Relaxed structures from a DFT study of Mg at the Σ3 (110) twist grain boundary in bcc Mo

They can include metastable forms and reference structures, such as a clean host or a free molecule. Learned potentials proposed many of the starting structures, and made any amorphous part.

A periodic cell (1 Mg and 155 Mo atoms), relaxed in r2SCAN with the first 24 atoms held:
156
Lattice="7.7178 5.4573 0 -7.7178 5.4573 0 -1.2939 -1.0299 29.1011" pbc="T T T"
Mo -3.859 4.106 0.008
Mo 3.859 4.106 0.008
Mo -3.859 6.834 0.008
Mo 3.859 6.834 0.008
Mo -1.278 2.285 0.075
Mo 1.276 3.164 0.08
Mo -1.278 5.014 0.075
Mo 6.44 5.014 0.075
Mo -6.442 5.892 0.08
Mo 1.276 5.893 0.08
Mo -1.278 7.742 0.075
Mo 1.276 8.621 0.08
Mo -3.873 1.317 26.81
Mo 1.288 2.204 26.816
Mo -3.873 4.046 26.81
Mo 3.845 4.046 26.81
Mo -6.43 4.932 26.816
Mo 1.288 4.933 26.816
Mo -3.873 6.774 26.81
Mo 1.288 7.661 26.816
Mo -1.293 0.379 26.88
Mo -1.293 3.108 26.88
Mo -1.293 5.836 26.88
Mo -1.293 8.565 26.88
Mo -0.002 1.371 2.286
Mo 2.572 2.286 2.271
Mo -2.576 3.19 2.274
Mo -0.002 4.099 2.285
Mo -5.145 5.015 2.274
Mo 2.572 5.015 2.274
Mo -2.576 5.919 2.272
Mo 5.141 5.918 2.271
Mo -0.003 6.828 2.286
Mo 2.573 7.744 2.271
Mo -2.576 8.648 2.274
Mo -0.002 9.557 2.286
Mo -1.294 2.293 4.497
Mo 1.282 3.199 4.5
Mo -3.863 4.11 4.495
Mo 3.854 4.11 4.495
Mo -1.293 5.023 4.502
Mo 6.426 5.025 4.502
Mo -6.434 5.927 4.499
Mo 1.284 5.929 4.496
Mo -3.864 6.839 4.497
Mo 3.854 6.839 4.496
Mo -1.293 7.751 4.5
Mo 1.282 8.655 4.501
Mo -0.007 1.394 6.734
Mo 2.569 2.299 6.732
Mo -2.583 3.214 6.73
Mo -0.008 4.12 6.722
Mo -5.151 5.028 6.731
Mo 2.567 5.028 6.732
Mo -2.584 5.941 6.729
Mo 5.135 5.941 6.728
Mo -0.01 6.847 6.734
Mo 2.567 7.757 6.731
Mo -2.582 8.67 6.727
Mo -0.008 9.577 6.726
Mo -6.443 5.94 8.95
Mo -1.296 2.315 8.959
Mo 1.275 3.222 8.958
Mo -3.872 4.126 8.96
Mo 3.85 4.132 8.959
Mo -1.299 5.04 8.961
Mo 6.417 5.038 8.962
Mo 1.274 5.946 8.957
Mo -3.87 6.86 8.955
Mo 3.848 6.858 8.959
Mo -1.295 7.778 8.952
Mo 1.28 8.68 8.961
Mo -0.018 1.416 11.169
Mo 2.537 2.33 11.151
Mo -2.593 3.22 11.187
Mo -0.013 4.143 11.179
Mo -5.148 5.068 11.208
Mo 2.565 5.057 11.185
Mo -2.568 5.95 11.153
Mo 5.136 5.964 11.178
Mo -0.01 6.873 11.171
Mo 2.553 7.77 11.181
Mo -2.597 8.669 11.206
Mo -0.013 9.6 11.163
Mo -1.288 2.36 13.384
Mo 1.276 3.234 13.387
Mo -3.875 4.057 13.449
Mo 3.845 4.163 13.435
Mo -1.318 5.101 13.388
Mo 6.431 5.103 13.377
Mo -6.489 5.935 13.391
Mo 1.26 5.957 13.392
Mg -3.875 6.835 13.449
Mo 3.845 6.839 13.445
Mo -1.253 7.851 13.394
Mo 1.264 8.678 13.394
Mo -0.019 1.292 15.69
Mo -2.59 2.16 15.744
Mo 2.572 3.024 15.729
Mo -0.012 4.016 15.695
Mo -2.595 4.888 15.74
Mo 5.126 4.886 15.733
Mo -0.005 6.734 15.699
Mo -0.009 9.473 15.699
Mo -5.151 3.041 15.76
Mo -5.161 5.764 15.752
Mo 2.567 5.776 15.754
Mo -2.571 7.617 15.755
Mo -1.294 0.35 17.945
Mo 1.275 2.176 17.944
Mo -1.294 3.08 17.944
Mo -6.445 4.904 17.945
Mo 1.28 4.896 17.941
Mo 1.275 7.629 17.95
Mo -1.293 8.535 17.939
Mo -3.866 3.984 17.956
Mo 3.85 3.984 17.951
Mo -1.291 5.802 17.951
Mo -3.863 6.711 17.963
Mo 3.853 6.71 17.957
Mo -0.009 1.268 20.158
Mo -2.578 2.182 20.169
Mo -5.155 3.086 20.166
Mo 2.563 3.086 20.167
Mo -0.008 3.998 20.163
Mo -2.577 4.909 20.172
Mo 5.141 4.906 20.166
Mo -5.151 5.817 20.162
Mo 2.565 5.813 20.167
Mo -0.01 6.73 20.159
Mo -2.578 7.638 20.166
Mo -0.008 9.457 20.169
Mo -1.294 0.373 22.404
Mo -3.864 1.282 22.394
Mo 1.277 2.185 22.396
Mo -1.292 3.098 22.401
Mo -3.866 4.012 22.397
Mo 3.853 4.011 22.396
Mo -6.443 4.916 22.394
Mo 1.276 4.916 22.395
Mo -1.294 5.828 22.402
Mo -3.865 6.74 22.395
Mo 1.277 7.641 22.398
Mo -1.292 8.556 22.4
Mo -0.009 1.293 24.618
Mo -2.578 2.196 24.62
Mo -5.154 3.111 24.606
Mo 2.563 3.111 24.606
Mo -7.727 4.022 24.618
Mo -0.009 4.022 24.617
Mo -2.577 4.924 24.618
Mo 5.14 4.924 24.618
Mo -5.154 5.839 24.609
Mo 2.565 5.838 24.608
Mo -0.009 6.751 24.618
Mo -2.578 7.653 24.619

A periodic cell (1 Mg and 155 Mo atoms), relaxed in r2SCAN with the first 24 atoms held:
156
Lattice="7.7178 5.4573 0 -7.7178 5.4573 0 -1.2939 -1.0299 29.1011" pbc="T T T"
Mo -3.859 4.106 0.008
Mo 3.859 4.106 0.008
Mo -3.859 6.834 0.008
Mo 3.859 6.834 0.008
Mo -1.278 2.285 0.075
Mo 1.276 3.164 0.08
Mo -1.278 5.014 0.075
Mo 6.44 5.014 0.075
Mo -6.442 5.892 0.08
Mo 1.276 5.893 0.08
Mo -1.278 7.742 0.075
Mo 1.276 8.621 0.08
Mo -3.873 1.317 26.81
Mo 1.288 2.204 26.816
Mo -3.873 4.046 26.81
Mo 3.845 4.046 26.81
Mo -6.43 4.932 26.816
Mo 1.288 4.933 26.816
Mo -3.873 6.774 26.81
Mo 1.288 7.661 26.816
Mo -1.293 0.379 26.88
Mo -1.293 3.108 26.88
Mo -1.293 5.836 26.88
Mo -1.293 8.565 26.88
Mo -0.001 1.363 2.288
Mo 2.574 2.277 2.272
Mo -2.575 3.183 2.274
Mo -0.001 4.091 2.285
Mo -5.143 5.005 2.274
Mo 2.575 5.007 2.273
Mo -2.572 5.912 2.267
Mo 5.144 5.911 2.272
Mo -0.001 6.82 2.288
Mo 2.572 7.734 2.267
Mo -2.575 8.638 2.273
Mo 0 9.55 2.286
Mo -1.287 2.278 4.502
Mo 1.287 3.183 4.5
Mo -3.86 4.095 4.483
Mo 3.858 4.095 4.491
Mo -1.29 5.005 4.504
Mo 6.428 5.006 4.501
Mo -6.433 5.912 4.501
Mo 1.288 5.912 4.498
Mo -3.862 6.822 4.498
Mo 3.86 6.825 4.499
Mo -1.29 7.735 4.5
Mo 1.287 8.642 4.502
Mo -0.002 1.367 6.725
Mo 2.575 2.284 6.723
Mo -2.577 3.19 6.737
Mo 0.001 4.101 6.724
Mo -5.145 5.002 6.738
Mo 2.57 4.999 6.735
Mo -2.581 5.912 6.73
Mo 5.138 5.908 6.721
Mo -0.002 6.824 6.728
Mo 2.576 7.736 6.732
Mo -2.574 8.65 6.733
Mo -0.006 9.548 6.724
Mo -1.318 2.291 8.914
Mo 3.856 4.098 8.949
Mo -6.407 5.904 8.914
Mo 1.274 3.171 8.983
Mo -3.863 4.097 8.969
Mo -1.291 5.019 8.958
Mo 6.436 5.024 8.983
Mo 1.29 5.921 8.954
Mo -3.857 6.825 8.96
Mo 3.851 6.826 8.959
Mo -1.296 7.731 8.954
Mo 1.284 8.634 8.957
Mg -0.003 1.371 11.174
Mo 2.613 2.301 11.182
Mo -2.562 3.173 11.183
Mo -0.014 4.142 11.171
Mo -5.166 5.024 11.185
Mo 2.573 5.019 11.186
Mo -2.582 5.918 11.189
Mo 5.099 5.896 11.183
Mo -0.004 6.829 11.174
Mo 2.575 7.735 11.191
Mo -2.582 8.635 11.186
Mo 0.006 9.516 11.171
Mo 1.256 3.148 13.347
Mo 6.455 5.06 13.342
Mo -1.314 2.319 13.427
Mo -1.276 5.04 13.378
Mo -6.414 5.901 13.43
Mo 1.279 5.909 13.396
Mo -1.287 7.759 13.391
Mo 1.271 8.629 13.385
Mo -3.864 4.082 13.456
Mo 3.853 4.082 13.469
Mo -3.855 6.81 13.452
Mo 3.846 6.813 13.453
Mo -0.003 1.31 15.692
Mo -5.148 3.097 15.75
Mo 2.567 3.098 15.736
Mo -0.004 4.036 15.683
Mo -2.581 4.935 15.739
Mo 5.14 4.936 15.727
Mo -0.006 6.768 15.685
Mo -0.006 9.502 15.683
Mo -2.595 2.213 15.757
Mo -5.135 5.819 15.762
Mo 2.579 5.826 15.762
Mo -2.591 7.667 15.754
Mo -1.293 0.384 17.941
Mo 1.282 2.209 17.941
Mo -1.288 3.112 17.946
Mo -6.441 4.939 17.946
Mo 1.278 4.936 17.943
Mo -1.289 5.84 17.944
Mo 1.277 7.668 17.945
Mo -1.289 8.571 17.943
Mo -3.863 4.022 17.958
Mo 3.855 4.022 17.952
Mo 3.854 6.748 17.958
Mo -3.861 6.753 17.958
Mo -0.007 1.297 20.16
Mo -2.575 2.21 20.168
Mo -5.152 3.114 20.166
Mo 2.565 3.114 20.166
Mo -0.006 4.026 20.16
Mo -2.575 4.938 20.167
Mo 5.143 4.937 20.167
Mo -5.153 5.842 20.167
Mo 2.566 5.842 20.165
Mo -0.007 6.755 20.16
Mo -2.576 7.667 20.165
Mo -0.008 9.483 20.16
Mo -1.292 0.388 22.402
Mo -3.864 1.301 22.396
Mo 1.277 2.205 22.395
Mo -1.291 3.117 22.402
Mo -3.863 4.03 22.397
Mo 3.854 4.03 22.395
Mo -6.441 4.933 22.396
Mo 1.277 4.933 22.395
Mo -1.291 5.846 22.401
Mo -3.864 6.759 22.396
Mo 1.277 7.662 22.395
Mo -1.292 8.575 22.402
Mo -0.008 1.302 24.618
Mo -2.576 2.205 24.618
Mo -5.153 3.12 24.607
Mo 2.565 3.12 24.607
Mo -7.726 4.031 24.618
Mo -0.009 4.031 24.618
Mo -2.577 4.934 24.618
Mo 5.141 4.934 24.618
Mo -5.153 5.849 24.607
Mo 2.565 5.849 24.606
Mo -0.008 6.76 24.617
Mo -2.576 7.663 24.618

A slab (1 Mg and 155 Mo atoms), relaxed in r2SCAN with the first 24 atoms held:
156
Lattice="7.7178 5.4573 0 -7.7178 5.4573 0 0 0 39.62" pbc="T T F"
Mo 1.286 2.173 17.513
Mo -3.873 4.019 17.513
Mo 3.845 4.019 17.513
Mo -6.432 4.901 17.513
Mo 1.286 4.902 17.513
Mo -3.873 6.747 17.513
Mo 3.845 6.748 17.513
Mo 1.286 7.63 17.513
Mo -1.294 3.096 17.575
Mo -1.294 5.824 17.575
Mo 6.424 5.825 17.575
Mo -1.294 8.553 17.575
Mo 2.565 3.096 19.814
Mo -5.153 5.824 19.814
Mo 2.565 5.825 19.814
Mo 2.565 8.553 19.814
Mo -0.017 2.171 19.882
Mo -2.57 4.021 19.882
Mo 5.148 4.021 19.882
Mo -0.017 4.9 19.882
Mo -2.57 6.75 19.882
Mo 5.148 6.75 19.882
Mo -0.017 7.628 19.882
Mo -0.017 10.357 19.882
Mo -0.008 1.278 6.501
Mo -2.58 2.185 6.501
Mo 2.565 3.096 6.502
Mo -0.008 4.007 6.501
Mo -2.579 4.913 6.501
Mo 5.138 4.913 6.501
Mo -5.153 5.824 6.502
Mo 2.565 5.824 6.502
Mo -0.008 6.736 6.501
Mo -2.58 7.642 6.501
Mo 2.565 8.553 6.502
Mo -0.008 9.464 6.501
Mo 1.279 2.186 8.62
Mo -1.294 3.096 8.621
Mo -3.866 4.006 8.62
Mo 3.852 4.006 8.62
Mo -6.439 4.915 8.62
Mo 1.279 4.915 8.62
Mo -1.294 5.825 8.621
Mo 6.424 5.825 8.621
Mo -3.866 6.734 8.62
Mo 3.852 6.734 8.62
Mo 1.279 7.644 8.62
Mo -1.294 8.553 8.621
Mo -0.008 1.276 10.859
Mo -2.579 2.187 10.859
Mo 2.565 3.096 10.86
Mo -0.009 4.005 10.859
Mo -2.579 4.915 10.859
Mo 5.139 4.915 10.859
Mo -5.153 5.825 10.86
Mo 2.565 5.825 10.86
Mo -0.008 6.734 10.859
Mo -2.579 7.644 10.859
Mo 2.565 8.553 10.86
Mo -0.009 9.463 10.859
Mo 1.277 2.183 13.091
Mo -1.294 3.096 13.097
Mo -3.864 4.008 13.091
Mo 3.854 4.008 13.091
Mo -6.44 4.912 13.091
Mo 1.277 4.912 13.091
Mo -1.294 5.825 13.097
Mo 6.424 5.824 13.097
Mo -3.865 6.737 13.091
Mo 3.853 6.737 13.091
Mo 1.277 7.641 13.091
Mo -1.294 8.553 13.097
Mo -0.009 1.279 15.316
Mo -2.578 2.184 15.316
Mo 2.565 3.096 15.305
Mo -0.009 4.008 15.316
Mo -2.578 4.913 15.316
Mo 5.139 4.913 15.316
Mo -5.152 5.825 15.305
Mo 2.565 5.824 15.305
Mo -0.009 6.736 15.316
Mo -2.578 7.641 15.316
Mo 2.566 8.553 15.305
Mo -0.009 9.465 15.316
Mo 1.281 1.279 22.077
Mo -1.293 3.096 22.086
Mo 1.281 4.007 22.079
Mo -3.868 4.913 22.075
Mo 3.851 4.914 22.075
Mo -1.294 5.824 22.091
Mo 6.425 5.825 22.093
Mo 1.281 6.737 22.077
Mo -3.869 7.642 22.081
Mo 3.849 7.642 22.079
Mo -1.294 8.552 22.086
Mo 1.282 9.466 22.08
Mo -0.004 2.184 24.307
Mo 2.567 3.099 24.293
Mo -2.581 4.008 24.307
Mo 5.137 4.008 24.309
Mo -0.006 4.911 24.303
Mo -5.153 5.825 24.301
Mo 2.565 5.824 24.301
Mo -2.582 6.735 24.304
Mo 5.138 6.739 24.304
Mo -0.004 7.641 24.306
Mo 2.567 8.555 24.297
Mo -0.007 10.367 24.299
Mo 1.281 1.276 26.522
Mo -1.296 3.098 26.54
Mo 1.279 4.001 26.539
Mo -3.864 4.914 26.541
Mo 3.85 4.916 26.53
Mo -1.294 5.823 26.535
Mo 6.428 5.829 26.537
Mo 1.281 6.734 26.529
Mo -3.87 7.64 26.536
Mo 3.852 7.646 26.535
Mo -1.293 8.552 26.53
Mo 1.283 9.465 26.539
Mo 5.139 4.006 28.749
Mo -0.009 2.186 28.779
Mo 2.561 3.089 28.756
Mo -2.578 4.005 28.768
Mo -0.01 4.919 28.759
Mo -5.149 5.823 28.778
Mo 2.569 5.831 28.761
Mo -2.576 6.732 28.765
Mo 5.136 6.736 28.764
Mo -0.01 7.637 28.763
Mo 2.569 8.548 28.757
Mo -0.002 10.378 28.757
Mo 1.279 1.276 31.019
Mo -1.28 3.095 30.998
Mo 1.288 4.018 30.995
Mo -3.879 4.915 30.999
Mo 3.846 4.908 30.978
Mo -1.309 5.8 31.038
Mo 6.416 5.812 31
Mo 1.28 6.734 30.969
Mo -3.856 7.655 31
Mo 3.869 7.668 31.039
Mo -1.287 8.558 30.977
Mo 1.272 9.45 30.996
Mo -0.007 2.2 33.115
Mo 2.575 3.112 33.11
Mo 5.139 4.005 33.144
Mo 0.107 4.976 33.105
Mo -5.15 5.81 33.116
Mo 5.136 6.63 33.096
Mo -2.576 6.839 33.096
Mo 2.453 8.489 33.106
Mo -0.015 10.353 33.11
Mo 2.575 5.798 33.154
Mo -0.013 7.667 33.153
Mg -2.579 4.004 33.576

A slab (1 Mg and 156 Mo atoms), relaxed in r2SCAN with the first 24 atoms held:
157
Lattice="7.7178 5.4573 0 -7.7178 5.4573 0 0 0 39.62" pbc="T T F"
Mo 1.286 2.173 17.513
Mo -3.873 4.019 17.513
Mo 3.845 4.019 17.513
Mo -6.432 4.901 17.513
Mo 1.286 4.902 17.513
Mo -3.873 6.747 17.513
Mo 3.845 6.748 17.513
Mo 1.286 7.63 17.513
Mo -1.294 3.096 17.575
Mo -1.294 5.824 17.575
Mo 6.424 5.825 17.575
Mo -1.294 8.553 17.575
Mo 2.565 3.096 19.814
Mo -5.153 5.824 19.814
Mo 2.565 5.825 19.814
Mo 2.565 8.553 19.814
Mo -0.017 2.171 19.882
Mo -2.57 4.021 19.882
Mo 5.148 4.021 19.882
Mo -0.017 4.9 19.882
Mo -2.57 6.75 19.882
Mo 5.148 6.75 19.882
Mo -0.017 7.628 19.882
Mo -0.017 10.357 19.882
Mo -0.012 1.281 6.501
Mo -2.584 2.187 6.501
Mo 2.561 3.098 6.501
Mo -0.012 4.009 6.501
Mo -2.584 4.916 6.501
Mo 5.134 4.916 6.501
Mo -5.157 5.827 6.501
Mo 2.561 5.827 6.501
Mo -0.012 6.738 6.501
Mo -2.584 7.645 6.501
Mo 2.561 8.556 6.501
Mo -0.012 9.467 6.501
Mo 1.275 2.189 8.62
Mo -1.297 3.098 8.621
Mo -3.87 4.008 8.62
Mo 3.848 4.008 8.62
Mo -6.443 4.917 8.62
Mo 1.275 4.917 8.62
Mo -1.297 5.827 8.621
Mo 6.421 5.827 8.621
Mo -3.87 6.736 8.62
Mo 3.848 6.736 8.62
Mo 1.275 7.646 8.62
Mo -1.297 8.556 8.621
Mo -0.011 1.278 10.858
Mo -2.582 2.188 10.858
Mo 2.562 3.098 10.859
Mo -0.011 4.007 10.858
Mo -2.582 4.917 10.858
Mo 5.136 4.917 10.858
Mo -5.155 5.826 10.859
Mo 2.562 5.826 10.859
Mo -0.011 6.736 10.858
Mo -2.582 7.646 10.858
Mo 2.562 8.555 10.859
Mo -0.011 9.464 10.858
Mo 1.275 2.185 13.091
Mo -1.296 3.097 13.097
Mo -3.867 4.01 13.091
Mo 3.851 4.01 13.091
Mo -6.442 4.913 13.091
Mo 1.275 4.913 13.091
Mo -1.296 5.826 13.097
Mo 6.422 5.826 13.097
Mo -3.867 6.738 13.091
Mo 3.851 6.738 13.091
Mo 1.275 7.642 13.091
Mo -1.296 8.555 13.097
Mo -0.01 1.28 15.316
Mo -2.579 2.185 15.316
Mo 2.564 3.097 15.305
Mo -0.01 4.008 15.316
Mo -2.579 4.913 15.316
Mo 5.139 4.913 15.316
Mo -5.153 5.825 15.305
Mo 2.564 5.825 15.305
Mo -0.01 6.737 15.316
Mo -2.579 7.642 15.316
Mo 2.564 8.554 15.305
Mo -0.01 9.466 15.316
Mo 1.282 1.281 22.078
Mo -1.292 3.098 22.09
Mo 1.282 4.01 22.077
Mo -3.867 4.915 22.078
Mo 3.851 4.915 22.078
Mo -1.292 5.827 22.088
Mo 6.425 5.827 22.088
Mo 1.283 6.739 22.078
Mo -3.867 7.643 22.077
Mo 3.851 7.643 22.077
Mo -1.292 8.555 22.089
Mo 1.282 9.467 22.077
Mo -0.004 2.187 24.305
Mo 2.568 3.1 24.3
Mo -2.578 4.013 24.305
Mo 5.139 4.012 24.305
Mo -0.003 4.916 24.306
Mo -5.15 5.828 24.3
Mo 2.568 5.828 24.297
Mo -2.579 6.741 24.306
Mo 5.139 6.741 24.306
Mo -0.003 7.644 24.305
Mo 2.568 8.557 24.3
Mo -0.003 10.373 24.306
Mo 1.285 1.281 26.536
Mo -1.29 3.101 26.536
Mo 1.285 4.011 26.532
Mo -3.865 4.921 26.536
Mo 3.855 4.92 26.536
Mo -1.29 5.831 26.536
Mo 6.428 5.829 26.536
Mo 1.283 6.739 26.536
Mo 3.853 7.649 26.532
Mo -3.863 7.65 26.535
Mo -1.29 8.559 26.536
Mo 1.283 9.467 26.535
Mo -0.002 2.195 28.762
Mo 2.57 3.101 28.766
Mo -2.576 4.01 28.762
Mo 5.144 4.011 28.765
Mo -0.004 4.921 28.767
Mo -5.148 5.831 28.758
Mo 2.57 5.831 28.761
Mo -2.575 6.741 28.765
Mo 5.144 6.741 28.767
Mo -0.004 7.651 28.766
Mo 2.57 8.562 28.766
Mo -0.003 10.379 28.765
Mo 1.281 1.279 31.009
Mo -1.288 3.104 31.005
Mo 1.281 4.007 31.006
Mo -3.857 4.929 31.009
Mo 3.85 4.927 30.997
Mo -1.29 5.821 30.999
Mo 6.431 5.844 30.999
Mo 1.291 6.738 30.997
Mo -3.873 7.642 31.001
Mo 3.86 7.657 31.006
Mo -1.288 8.561 31.002
Mo 1.296 9.48 31.001
Mo 0.004 2.195 33.144
Mo 2.571 3.09 33.15
Mo -2.58 4.014 33.143
Mo 5.124 4.03 33.111
Mo -0.014 4.917 33.147
Mo 2.571 5.833 33.112
Mo 5.156 6.749 33.147
Mo 0.018 7.635 33.111
Mo 2.571 8.576 33.15
Mo -5.147 5.833 33.152
Mo -2.573 6.744 33.184
Mo -0.002 10.38 33.183
Mg -1.284 8.567 35.377
